Relaxed structures: P63/mcm Ti5Si3(10-10) on R-3m RbHoS2(10-14)

3 cells of Ti5Si3(10-10) on 3 of RbHoS2(10-14), with [1-213] along [20-2-1]; the film is strained by −0.7% and −5.0% in the plane and +2.0% along its normal. The learned potential PET-MAD placed the film on the substrate, for up to three pairs of terminations. DFT then relaxed up to 6 Å on each side of the interface, with the rest of the substrate held and the rest of the film rigid, and the same atoms of each slab alone.

The interface (21 Ho, 21 Rb, 42 S, 36 Si and 60 Ti atoms), relaxed in r2SCAN+rVV10:
180
Lattice="0 8.9111 0 -12.0674 0 0 0 0 46.08" pbc="T T F"
Rb -12.062 6.814 7.029
Rb -8.039 6.814 7.029
Rb -4.017 6.814 7.029
S -10.054 0.568 7.075
S -6.032 0.568 7.075
S -2.009 0.568 7.075
Ho -8.045 2.296 7.514
Ho -4.023 2.296 7.514
Ho 0 2.296 7.514
S -10.055 4.207 7.503
S -6.033 4.207 7.503
S -2.01 4.207 7.503
S -8.044 2.391 10.157
S -4.022 2.391 10.157
S 0 2.391 10.157
Ho -10.057 4.304 10.264
Ho -6.034 4.304 10.264
Ho -2.012 4.304 10.264
Rb -10.054 8.681 10.256
Rb -6.032 8.681 10.256
Rb -2.009 8.681 10.256
S -8.045 6.141 10.477
S -4.023 6.141 10.477
S 0 6.141 10.477
S -10.056 4.248 13.048
S -6.034 4.248 13.048
S -2.011 4.248 13.048
Rb -8.045 1.648 13.276
Rb -4.022 1.648 13.276
Rb 0 1.648 13.276
Ho -8.045 6.104 13.276
Ho -4.022 6.104 13.276
Ho 0 6.104 13.276
S -10.056 7.959 13.504
S -6.034 7.959 13.504
S -2.011 7.959 13.504
S -8.045 6.064 16.021
S -4.022 6.064 16.021
S 0 6.064 16.021
Rb -10.056 3.464 16.249
Rb -6.034 3.464 16.249
Rb -2.011 3.464 16.249
Ho -10.056 7.919 16.249
Ho -6.034 7.919 16.249
Ho -2.011 7.919 16.249
S -8.045 0.863 16.476
S -4.022 0.863 16.476
S 0 0.863 16.476
S -10.056 7.88 18.994
S -6.034 7.88 18.994
S -2.011 7.88 18.994
Ho -8.045 0.824 19.222
Ho -4.022 0.824 19.222
Ho 0 0.824 19.222
Rb -8.045 5.28 19.222
Rb -4.022 5.28 19.222
Rb 0 5.28 19.222
S -10.056 2.679 19.449
S -6.034 2.679 19.449
S -2.011 2.679 19.449
S -12.027 0.822 21.944
S -8.106 0.813 21.95
S -3.999 0.761 21.908
Ho -10.06 2.692 22.044
Ho -5.993 2.616 22.223
Ho -2.024 2.665 22.258
Rb -10.046 7.063 22.252
Rb -6.013 7.06 22.253
Rb -1.989 7.097 22.278
S -8.041 4.457 22.514
S -4.02 4.488 22.545
S -12.046 4.498 22.556
S -5.981 2.243 24.897
Rb -7.912 8.658 24.915
Rb -3.93 8.743 24.901
Rb -11.684 0.33 24.995
S -1.972 2.415 24.966
Ho -7.861 4.125 25.247
Ho -0.141 4.685 25.346
Ho -4.065 4.108 25.405
S -9.961 6.31 25.553
S -5.803 6.246 25.862
S -2.291 6.169 25.941
S -10.254 2.994 26.007
Ti -5.642 1.892 27.424
Ti -2.282 2.009 27.417
Ti -10.392 7.692 27.639
Ti -9.511 4.823 27.661
Ti -1.494 7.685 27.69
Ti -6.445 4.915 27.777
Ti -3.947 6.339 27.948
Ti -5.967 7.8 27.975
Ti -9.892 1.724 28.077
Ti -11.876 3.267 28.078
Ti -1.94 4.77 28.076
Ti -7.95 0.38 28.181
Si -3.746 0.071 28.302
Si -4.181 3.707 28.266
Si -0.101 0.716 28.409
Si -7.768 2.974 28.44
Si -11.794 5.839 28.511
Si -8.158 6.738 28.592
Si -6.121 0.771 29.863
Si -1.611 2.868 29.852
Si -10.155 3.685 29.901
Si -5.679 5.94 29.914
Si -2.153 6.651 29.891
Si -9.7 8.79 29.929
Ti -1.922 0.324 30.233
Ti -3.891 1.886 30.223
Ti -5.93 3.326 30.248
Ti -7.927 4.801 30.325
Ti -9.98 6.25 30.306
Ti -11.976 7.769 30.296
Ti -3.428 4.733 30.746
Ti -4.388 7.856 30.733
Ti -11.443 1.767 30.812
Ti -8.433 1.834 30.843
Ti -0.408 4.8 30.845
Ti -7.398 7.777 30.88
Si -0.499 0.211 32.442
Si -3.338 0.496 32.424
Ti -6.001 1.038 32.442
Ti -1.814 2.64 32.439
Si -4.494 3.187 32.433
Si -7.34 3.45 32.449
Ti -2.016 6.958 32.445
Ti -10.038 3.995 32.458
Ti -5.826 5.622 32.457
Si -8.517 6.154 32.459
Si -11.4 6.416 32.457
Ti -9.879 8.566 32.463
Ti -11.458 1.795 34.109
Ti -8.448 1.873 34.109
Ti -3.413 4.765 34.109
Ti -0.403 4.843 34.109
Ti -7.436 7.735 34.109
Ti -4.426 7.813 34.109
Ti -1.909 0.347 34.594
Ti -3.92 1.833 34.596
Ti -5.932 3.317 34.594
Ti -7.942 4.803 34.596
Ti -9.954 6.288 34.594
Ti -11.965 7.774 34.596
Si -6.154 0.757 35.031
Si -1.685 2.909 35.032
Si -10.177 3.727 35.031
Si -5.708 5.879 35.032
Si -2.132 6.697 35.031
Si -9.73 8.849 35.032
Si -0.118 0.741 36.401
Si -7.72 2.923 36.403
Si -4.14 3.711 36.401
Si -11.742 5.893 36.403
Si -8.163 6.682 36.401
Si -3.697 8.864 36.403
Ti -7.942 0.345 36.806
Ti -11.965 3.315 36.806
Ti -3.92 6.286 36.806
Ti -9.952 1.834 36.908
Ti -1.907 4.804 36.908
Ti -5.93 7.775 36.908
Ti -5.453 1.811 37.381
Ti -2.385 1.853 37.381
Ti -9.476 4.782 37.381
Ti -6.408 4.823 37.381
Ti -10.43 7.794 37.381
Ti -1.431 7.752 37.381
Ti -11.966 1.004 38.861
Ti -7.944 2.665 38.862
Ti -3.921 3.974 38.861
Ti -11.966 5.635 38.862
Ti -7.943 6.945 38.861
Ti -3.921 8.606 38.862
Si -9.245 0.395 39.049
Si -1.2 3.365 39.049
Si -5.223 6.335 39.049
Si -6.643 0.306 39.051
Si -10.666 3.276 39.051
Si -2.621 6.247 39.051

The strained slab of P63/mcm Ti5Si3(10-10) alone (36 Si and 60 Ti atoms), relaxed in r2SCAN+rVV10:
96
Lattice="0 8.9111 0 -12.0674 0 0 0 0 25.6" pbc="T T F"
Ti -5.442 1.734 7.094
Ti -2.394 1.954 7.094
Ti -9.465 4.705 7.094
Ti -6.417 4.925 7.094
Ti -1.42 7.675 7.094
Ti -10.439 7.895 7.094
Ti -7.941 0.359 7.43
Ti -11.963 3.329 7.43
Ti -3.918 6.3 7.429
Ti -9.952 1.844 7.524
Ti -1.907 4.815 7.525
Ti -5.929 7.785 7.525
Si -0.149 0.778 7.883
Si -7.687 2.911 7.885
Si -4.172 3.748 7.884
Si -11.71 5.881 7.884
Si -8.194 6.719 7.885
Si -3.665 8.852 7.885
Si -6.212 0.78 9.327
Si -1.623 2.908 9.327
Si -10.234 3.75 9.327
Si -5.646 5.878 9.328
Si -2.189 6.721 9.327
Si -9.668 8.849 9.328
Ti -1.907 0.359 9.734
Ti -3.918 1.845 9.689
Ti -5.929 3.329 9.734
Ti -7.94 4.815 9.689
Ti -9.952 6.3 9.734
Ti -11.963 7.785 9.689
Ti -11.437 1.79 10.26
Ti -8.466 1.899 10.261
Ti -3.392 4.76 10.26
Ti -0.421 4.869 10.261
Ti -7.414 7.73 10.261
Ti -4.444 7.84 10.261
Si -0.462 0.207 11.887
Si -3.351 0.512 11.886
Ti -6.029 1.048 11.883
Ti -1.806 2.641 11.883
Si -4.484 3.178 11.887
Si -7.374 3.482 11.886
Ti -10.052 4.018 11.883
Ti -5.829 5.611 11.883
Si -8.507 6.148 11.887
Si -11.396 6.452 11.886
Ti -2.007 6.989 11.883
Ti -9.851 8.582 11.883
Ti -11.456 1.806 13.546
Ti -8.446 1.884 13.547
Ti -3.411 4.777 13.546
Ti -0.401 4.854 13.547
Ti -7.434 7.747 13.546
Ti -4.424 7.825 13.547
Ti -1.907 0.358 14.032
Ti -3.918 1.844 14.033
Ti -5.93 3.329 14.032
Ti -7.941 4.815 14.033
Ti -9.952 6.299 14.032
Ti -11.963 7.785 14.033
Si -6.152 0.768 14.469
Si -1.684 2.92 14.47
Si -10.175 3.739 14.469
Si -5.706 5.89 14.47
Si -2.13 6.709 14.469
Si -9.729 8.861 14.47
Si -0.116 0.752 15.839
Si -7.718 2.934 15.84
Si -4.138 3.723 15.839
Si -11.74 5.904 15.84
Si -8.161 6.693 15.839
Si -3.695 8.875 15.84
Ti -7.941 0.356 16.243
Ti -11.963 3.327 16.243
Ti -3.918 6.297 16.243
Ti -9.951 1.845 16.346
Ti -1.906 4.816 16.346
Ti -5.928 7.786 16.346
Ti -5.452 1.823 16.819
Ti -2.384 1.864 16.818
Ti -9.474 4.793 16.819
Ti -6.406 4.835 16.818
Ti -10.428 7.805 16.818
Ti -1.429 7.763 16.819
Ti -11.964 1.015 18.298
Ti -7.942 2.676 18.299
Ti -3.919 3.986 18.298
Ti -11.964 5.647 18.299
Ti -7.942 6.956 18.298
Ti -3.92 8.617 18.299
Si -6.641 0.317 18.488
Si -9.243 0.406 18.487
Si -10.664 3.288 18.488
Si -1.198 3.376 18.487
Si -5.221 6.347 18.487
Si -2.619 6.258 18.488

The interface (21 Ho, 21 Rb, 42 S, 36 Si and 60 Ti atoms), relaxed in r2SCAN+rVV10:
180
Lattice="0 8.9111 0 -12.0674 0 0 0 0 46.08" pbc="T T F"
Rb -12.062 6.814 6.939
Rb -8.039 6.814 6.939
Rb -4.017 6.814 6.939
S -10.054 0.568 6.985
S -6.032 0.568 6.985
S -2.009 0.568 6.985
Ho -8.045 2.296 7.424
Ho -4.023 2.296 7.424
Ho 0 2.296 7.424
S -10.055 4.207 7.412
S -6.033 4.207 7.412
S -2.01 4.207 7.412
S -8.044 2.391 10.067
S -4.022 2.391 10.067
S 0 2.391 10.067
Ho -10.057 4.304 10.174
Ho -6.034 4.304 10.174
Ho -2.012 4.304 10.174
Rb -10.054 8.681 10.166
Rb -6.032 8.681 10.166
Rb -2.009 8.681 10.166
S -8.045 6.141 10.386
S -4.023 6.141 10.386
S 0 6.141 10.386
S -10.056 4.248 12.958
S -6.034 4.248 12.958
S -2.011 4.248 12.958
Rb -8.045 1.648 13.185
Rb -4.022 1.648 13.185
Rb 0 1.648 13.185
Ho -8.045 6.104 13.185
Ho -4.022 6.104 13.185
Ho 0 6.104 13.185
S -10.056 7.959 13.413
S -6.034 7.959 13.413
S -2.011 7.959 13.413
S -8.045 6.064 15.931
S -4.022 6.064 15.931
S 0 6.064 15.931
Rb -10.056 3.464 16.158
Rb -6.034 3.464 16.158
Rb -2.011 3.464 16.158
Ho -10.056 7.919 16.158
Ho -6.034 7.919 16.158
Ho -2.011 7.919 16.158
S -8.045 0.863 16.386
S -4.022 0.863 16.386
S 0 0.863 16.386
S -10.056 7.88 18.904
S -6.034 7.88 18.904
S -2.011 7.88 18.904
Ho -8.045 0.824 19.131
Ho -4.022 0.824 19.131
Ho 0 0.824 19.131
Rb -8.045 5.28 19.131
Rb -4.022 5.28 19.131
Rb 0 5.28 19.131
S -10.056 2.679 19.359
S -6.034 2.679 19.359
S -2.011 2.679 19.359
S -12.058 0.804 21.847
S -3.99 0.773 21.826
S -8.085 0.782 21.88
Ho -6.04 2.645 22.062
Ho -2.001 2.621 22.113
Ho -10.051 2.651 22.097
Rb -10.051 7.077 22.063
Rb -2.003 7.057 22.131
Rb -6.061 7.076 22.247
S -8.078 4.488 22.348
S -3.983 4.444 22.418
S -12.065 4.479 22.395
S -6.077 2.449 24.636
Rb -4.045 8.776 24.823
Rb -12.033 0.006 24.854
S -1.882 2.477 25.103
Ho -8.015 4.406 25.122
Ho -12.048 4.591 25.146
Rb -8.083 0.141 25.164
S -10.133 2.695 25.174
Ho -4.011 4.117 25.178
S -9.963 6.553 25.212
S -2.155 6.12 25.358
S -5.9 5.999 25.627
Ti -2.013 1.89 27.777
Si -4.697 2.497 27.777
Si -7.406 2.761 27.8
Ti -10.104 3.08 27.785
Ti -2.065 6.193 27.817
Ti -10.097 7.55 27.796
Ti -5.988 5.014 27.882
Si -8.641 5.216 27.882
Si -11.511 5.423 27.859
Si -0.728 8.395 27.876
Si -3.357 8.567 27.901
Ti -6.023 0.218 28.029
Ti -11.584 0.979 29.445
Ti -8.531 1.051 29.403
Ti -3.552 3.986 29.448
Ti -0.528 3.979 29.5
Ti -7.578 6.937 29.472
Ti -4.544 7.017 29.509
Ti -0.016 6.946 29.945
Ti -4.055 1.044 29.977
Ti -6.04 2.518 29.971
Ti -8.058 3.97 30.047
Ti -10.081 5.462 29.972
Ti -2.033 8.444 30.059
Si -1.812 2.088 30.382
Si -10.302 2.888 30.369
Si -5.822 5.076 30.431
Si -2.258 5.879 30.397
Si -9.839 8.04 30.353
Si -6.296 8.869 30.466
Si -7.807 2.054 31.802
Si -4.279 2.938 31.806
Si -11.854 5.058 31.806
Si -8.305 5.884 31.814
Si -3.832 8.052 31.829
Si -0.236 8.852 31.808
Ti -10.071 1.018 32.212
Ti -0.02 2.497 32.214
Ti -2.029 3.986 32.223
Ti -4.032 5.489 32.237
Ti -6.06 6.954 32.242
Ti -8.081 8.43 32.233
Ti -2.533 1.058 32.739
Ti -9.568 3.934 32.722
Ti -6.57 4.022 32.744
Ti -1.525 6.927 32.737
Ti -10.583 6.998 32.719
Ti -5.534 0.994 32.758
Ti -0.119 0.216 34.388
Ti -7.964 1.817 34.388
Si -10.647 2.363 34.387
Si -1.461 2.642 34.387
Ti -4.142 3.187 34.388
Ti -11.987 4.787 34.388
Si -2.602 5.333 34.387
Si -5.484 5.612 34.387
Ti -8.164 6.157 34.388
Ti -3.942 7.758 34.388
Si -6.624 8.304 34.387
Si -9.506 8.583 34.387
Ti -5.535 0.969 35.997
Ti -2.548 1.06 35.996
Ti -9.558 3.94 35.997
Ti -6.57 4.03 35.996
Ti -1.513 6.91 35.997
Ti -10.593 7.001 35.996
Ti -0.021 2.5 36.535
Ti -4.043 5.47 36.535
Ti -8.066 8.44 36.535
Ti -10.075 1.016 36.575
Ti -2.03 3.987 36.575
Ti -6.053 6.957 36.575
Si -7.799 2.086 36.931
Si -4.306 2.915 36.933
Si -11.821 5.057 36.931
Si -8.329 5.885 36.933
Si -3.776 8.027 36.931
Si -0.284 8.856 36.933
Si -1.776 2.072 38.398
Si -10.332 2.927 38.401
Si -5.799 5.042 38.398
Si -2.288 5.897 38.401
Si -9.821 8.013 38.398
Si -6.31 8.868 38.401
Ti -4.04 1.014 38.709
Ti -8.063 3.984 38.709
Ti -0.018 6.955 38.709
Ti -6.055 2.501 38.786
Ti -10.077 5.471 38.786
Ti -2.032 8.441 38.786
Ti -11.593 0.918 39.175
Ti -8.562 1.111 39.171
Ti -3.548 3.889 39.175
Ti -0.517 4.081 39.171
Ti -7.571 6.859 39.175
Ti -4.54 7.051 39.171

The strained slab of P63/mcm Ti5Si3(10-10) alone (36 Si and 60 Ti atoms), relaxed in r2SCAN+rVV10:
96
Lattice="0 8.9111 0 -12.0674 0 0 0 0 25.6" pbc="T T F"
Si -4.724 2.43 7.087
Si -7.379 2.577 7.088
Si -8.747 5.4 7.087
Si -11.4 5.547 7.088
Si -0.702 8.37 7.087
Si -3.355 8.517 7.088
Ti -6.077 0.187 7.271
Ti -2.003 1.849 7.271
Ti -10.1 3.157 7.271
Ti -6.026 4.819 7.27
Ti -2.054 6.127 7.271
Ti -10.049 7.79 7.27
Ti -11.6 0.993 8.755
Ti -8.547 1.043 8.755
Ti -3.555 3.963 8.755
Ti -0.502 4.013 8.755
Ti -7.578 6.934 8.755
Ti -4.525 6.984 8.755
Ti -4.04 1.018 9.244
Ti -8.063 3.988 9.245
Ti -0.018 6.958 9.245
Ti -6.051 2.503 9.309
Ti -10.074 5.474 9.309
Ti -2.029 8.444 9.309
Si -1.803 2.107 9.742
Si -10.3 2.9 9.743
Si -5.826 5.077 9.742
Si -2.255 5.87 9.742
Si -9.848 8.047 9.742
Si -6.277 8.841 9.742
Si -7.839 2.096 11.113
Si -4.264 2.91 11.113
Si -11.861 5.066 11.113
Si -8.286 5.881 11.113
Si -3.817 8.037 11.113
Si -0.241 8.851 11.113
Ti -0.018 2.503 11.548
Ti -4.04 5.474 11.548
Ti -8.062 8.444 11.548
Ti -10.074 1.018 11.551
Ti -2.029 3.989 11.551
Ti -6.051 6.959 11.551
Ti -5.547 0.986 12.05
Ti -2.533 1.051 12.05
Ti -9.57 3.956 12.051
Ti -6.555 4.021 12.05
Ti -1.525 6.926 12.051
Ti -10.578 6.992 12.05
Ti -0.117 0.218 13.7
Ti -7.962 1.818 13.701
Si -10.644 2.364 13.699
Si -1.459 2.643 13.699
Ti -4.14 3.188 13.7
Ti -11.985 4.788 13.701
Si -2.599 5.335 13.699
Si -5.481 5.614 13.699
Ti -8.162 6.158 13.7
Ti -3.94 7.759 13.701
Si -6.622 8.305 13.699
Si -9.504 8.584 13.699
Ti -5.533 0.97 15.309
Ti -2.546 1.061 15.308
Ti -9.555 3.941 15.309
Ti -6.568 4.032 15.308
Ti -1.51 6.911 15.309
Ti -10.591 7.002 15.308
Ti -0.018 2.501 15.848
Ti -4.041 5.471 15.848
Ti -8.063 8.442 15.848
Ti -10.073 1.017 15.887
Ti -2.028 3.988 15.887
Ti -6.051 6.958 15.887
Si -7.796 2.087 16.244
Si -4.304 2.916 16.245
Si -11.819 5.058 16.244
Si -8.327 5.886 16.245
Si -3.774 8.028 16.244
Si -0.282 8.857 16.245
Si -1.774 2.073 17.71
Si -10.33 2.928 17.713
Si -5.796 5.043 17.71
Si -2.285 5.898 17.713
Si -9.819 8.014 17.71
Si -6.308 8.869 17.713
Ti -4.038 1.015 18.021
Ti -8.06 3.985 18.021
Ti -0.016 6.956 18.021
Ti -6.053 2.502 18.099
Ti -10.075 5.472 18.099
Ti -2.03 8.443 18.099
Ti -11.591 0.919 18.488
Ti -8.56 1.112 18.483
Ti -3.546 3.89 18.488
Ti -0.515 4.082 18.483
Ti -7.568 6.86 18.488
Ti -4.537 7.053 18.483

The interface (21 Ho, 21 Rb, 42 S, 36 Si and 60 Ti atoms), relaxed in r2SCAN+rVV10:
180
Lattice="0 8.9111 0 -12.0674 0 0 0 0 46.08" pbc="T T F"
S -10.054 0.568 6.748
S -6.032 0.568 6.748
S -2.009 0.568 6.748
Rb -12.062 6.814 6.702
Rb -8.039 6.814 6.702
Rb -4.017 6.814 6.702
Ho -8.045 2.296 7.187
Ho -4.023 2.296 7.187
Ho 0 2.296 7.187
S -10.055 4.207 7.175
S -6.033 4.207 7.175
S -2.01 4.207 7.175
S -8.044 2.391 9.83
S -4.022 2.391 9.83
S 0 2.391 9.83
Ho -10.057 4.304 9.937
Ho -6.034 4.304 9.937
Ho -2.012 4.304 9.937
Rb -10.054 8.681 9.929
Rb -6.032 8.681 9.929
Rb -2.009 8.681 9.929
S -8.045 6.141 10.149
S -4.023 6.141 10.149
S 0 6.141 10.149
S -10.056 4.248 12.721
S -6.034 4.248 12.721
S -2.011 4.248 12.721
Rb -8.045 1.648 12.949
Rb -4.022 1.648 12.949
Rb 0 1.648 12.949
Ho -8.045 6.104 12.949
Ho -4.022 6.104 12.949
Ho 0 6.104 12.949
S -10.056 7.959 13.176
S -6.034 7.959 13.176
S -2.011 7.959 13.176
S -8.045 6.064 15.694
S -4.022 6.064 15.694
S 0 6.064 15.694
Rb -10.056 3.464 15.921
Rb -6.034 3.464 15.921
Rb -2.011 3.464 15.921
Ho -10.056 7.919 15.921
Ho -6.034 7.919 15.921
Ho -2.011 7.919 15.921
S -8.045 0.863 16.149
S -4.022 0.863 16.149
S 0 0.863 16.149
S -10.056 7.88 18.667
S -6.034 7.88 18.667
S -2.011 7.88 18.667
Ho -8.045 0.824 18.895
Ho -4.022 0.824 18.895
Ho 0 0.824 18.895
Rb -8.045 5.28 18.895
Rb -4.022 5.28 18.895
Rb 0 5.28 18.895
S -10.056 2.679 19.122
S -6.034 2.679 19.122
S -2.011 2.679 19.122
S -12.065 0.772 21.619
S -8.003 0.788 21.625
S -4.049 0.779 21.647
Ho -6.01 2.648 21.781
Rb -6 7.038 21.772
Ho -10.042 2.642 21.879
Ho -2.03 2.669 21.897
Rb -10.027 7.112 21.912
Rb -2.066 7.078 21.983
S -8.016 4.473 22.113
S -4.047 4.428 22.244
S -12.046 4.537 22.201
S -9.916 2.53 24.532
S -2.039 2.539 24.536
Rb -12.05 0.023 24.767
S -5.936 6.175 24.767
Rb -8.014 8.765 24.755
Ho -7.965 4.489 24.875
Rb -4.067 8.893 24.858
Ho -12.002 4.126 24.952
Ho -4.083 4.305 25.299
S -6.187 2.535 25.383
S -10.071 6.033 25.873
S -1.649 5.973 26.006
Si -7.308 5.514 27.743
Si -4.194 6.543 27.748
Si -8.019 0.462 27.845
Si -3.382 2.601 27.758
Si -11.96 3.417 27.786
Ti -11.804 6.002 27.843
Ti -5.727 1.611 27.923
Ti -9.687 4.516 27.922
Si -11.587 8.571 27.851
Ti -7.623 3.005 27.957
Ti -1.791 7.499 27.99
Ti -3.774 0.108 28.235
Ti -9.298 7.3 28.204
Ti -2.222 4.716 28.281
Ti -10.24 1.582 28.582
Ti -1.175 1.505 28.707
Ti -5.109 4.48 28.775
Ti -6.355 7.579 28.759
Si -10.323 5.881 30.122
Si -6.301 2.844 30.248
Si -9.158 3.167 30.182
Si -1.145 6.138 30.152
Si -5.243 0.281 30.287
Ti -7.898 0.723 30.348
Ti -3.591 2.348 30.315
Ti -11.868 3.726 30.297
Ti -7.646 5.315 30.293
Ti -3.835 6.705 30.304
Ti -11.643 8.29 30.329
Si -2.247 8.808 30.265
Ti -1.207 1.506 31.922
Ti -10.273 1.601 31.887
Ti -5.243 4.47 31.928
Ti -2.236 4.564 31.868
Ti -9.238 7.435 31.872
Ti -6.241 7.533 31.936
Ti -11.764 5.999 32.347
Ti -3.726 0.059 32.388
Ti -7.763 3.039 32.388
Ti -9.763 4.53 32.367
Ti -1.711 7.462 32.406
Ti -5.746 1.559 32.456
Si -7.992 0.478 32.842
Si -3.488 2.618 32.841
Si -12.014 3.448 32.842
Si -7.51 5.588 32.841
Si -3.969 6.418 32.842
Si -11.533 8.559 32.841
Si -1.958 0.477 34.248
Si -9.52 2.618 34.25
Si -5.981 3.447 34.248
Si -1.475 5.588 34.25
Si -10.003 6.418 34.248
Si -5.498 8.559 34.25
Ti -9.762 0.062 34.664
Ti -11.774 1.548 34.652
Ti -1.717 3.032 34.664
Ti -3.729 4.519 34.652
Ti -5.74 6.003 34.664
Ti -7.752 7.489 34.652
Ti -7.246 1.507 35.163
Ti -4.234 1.589 35.162
Ti -11.269 4.477 35.163
Ti -8.257 4.56 35.162
Ti -3.224 7.447 35.163
Ti -0.212 7.53 35.162
Si -11.187 0.194 36.831
Ti -1.837 0.704 36.777
Ti -9.644 2.392 36.776
Si -0.293 2.901 36.83
Si -3.142 3.165 36.831
Ti -5.859 3.674 36.777
Ti -1.599 5.362 36.776
Si -4.316 5.872 36.83
Si -7.164 6.135 36.831
Ti -9.882 6.644 36.777
Ti -5.622 8.332 36.776
Si -8.338 8.842 36.83
Ti -7.252 1.495 38.511
Ti -4.23 1.608 38.516
Ti -11.275 4.466 38.511
Ti -8.252 4.578 38.516
Ti -3.23 7.436 38.511
Ti -0.208 7.548 38.516
Ti -9.762 0.064 39.036
Ti -11.778 1.547 38.99
Ti -1.717 3.034 39.036
Ti -3.733 4.518 38.99
Ti -5.739 6.004 39.036
Ti -7.756 7.488 38.99
Si -1.969 0.502 39.376
Si -9.524 2.602 39.374
Si -5.991 3.472 39.376
Si -1.479 5.573 39.374
Si -10.014 6.442 39.376
Si -5.501 8.543 39.374

The strained slab of P63/mcm Ti5Si3(10-10) alone (36 Si and 60 Ti atoms), relaxed in r2SCAN+rVV10:
96
Lattice="0 8.9111 0 -12.0674 0 0 0 0 25.6" pbc="T T F"
Si -7.989 0.484 6.942
Si -3.479 2.598 6.943
Si -12.011 3.454 6.942
Si -7.501 5.568 6.944
Si -3.966 6.425 6.942
Si -11.524 8.538 6.943
Ti -3.722 0.055 7.296
Ti -7.745 3.026 7.295
Ti -11.767 5.996 7.295
Ti -5.734 1.541 7.371
Ti -9.756 4.511 7.372
Ti -1.711 7.481 7.371
Ti -1.202 1.488 7.843
Ti -10.265 1.594 7.842
Ti -5.224 4.459 7.843
Ti -2.22 4.564 7.842
Ti -9.247 7.429 7.843
Ti -6.243 7.534 7.841
Si -5.141 0.172 9.495
Ti -7.848 0.719 9.546
Ti -3.62 2.361 9.545
Si -6.326 2.909 9.495
Si -9.164 3.143 9.495
Ti -11.87 3.69 9.546
Ti -7.642 5.332 9.545
Si -10.348 5.879 9.495
Si -1.119 6.113 9.495
Ti -3.825 6.66 9.546
Ti -11.665 8.302 9.545
Si -2.303 8.849 9.495
Ti -1.204 1.497 11.172
Ti -10.263 1.584 11.172
Ti -5.227 4.467 11.172
Ti -2.218 4.554 11.172
Ti -9.249 7.437 11.172
Ti -6.24 7.525 11.172
Ti -3.722 0.055 11.661
Ti -5.734 1.54 11.66
Ti -7.745 3.026 11.661
Ti -9.756 4.51 11.66
Ti -11.767 5.996 11.661
Ti -1.711 7.481 11.66
Si -7.986 0.47 12.099
Si -3.482 2.61 12.098
Si -12.008 3.441 12.099
Si -7.504 5.581 12.098
Si -3.963 6.411 12.099
Si -11.527 8.551 12.098
Si -1.952 0.47 13.505
Si -9.514 2.61 13.506
Si -5.975 3.44 13.505
Si -1.469 5.581 13.506
Si -9.997 6.41 13.505
Si -5.492 8.551 13.506
Ti -9.756 0.055 13.92
Ti -11.768 1.541 13.909
Ti -1.711 3.025 13.92
Ti -3.723 4.511 13.909
Ti -5.734 5.995 13.92
Ti -7.745 7.482 13.909
Ti -7.24 1.499 14.419
Ti -4.228 1.582 14.419
Ti -11.263 4.47 14.419
Ti -8.25 4.552 14.419
Ti -3.218 7.44 14.419
Ti -0.205 7.523 14.419
Ti -1.831 0.696 16.034
Ti -9.638 2.384 16.033
Ti -5.853 3.667 16.034
Ti -1.593 5.355 16.033
Ti -9.876 6.637 16.034
Ti -5.615 8.325 16.033
Si -11.181 0.187 16.088
Si -0.287 2.894 16.087
Si -3.136 3.157 16.088
Si -4.309 5.864 16.087
Si -7.158 6.128 16.088
Si -8.332 8.835 16.087
Ti -7.246 1.488 17.767
Ti -4.224 1.6 17.773
Ti -11.269 4.458 17.767
Ti -8.246 4.571 17.773
Ti -3.224 7.429 17.767
Ti -0.201 7.541 17.773
Ti -11.772 1.54 18.246
Ti -3.727 4.51 18.246
Ti -7.749 7.481 18.246
Ti -9.756 0.056 18.293
Ti -1.711 3.026 18.293
Ti -5.733 5.997 18.293
Si -1.962 0.494 18.632
Si -9.517 2.595 18.631
Si -5.985 3.465 18.632
Si -1.472 5.565 18.631
Si -10.007 6.435 18.632
Si -5.495 8.536 18.631
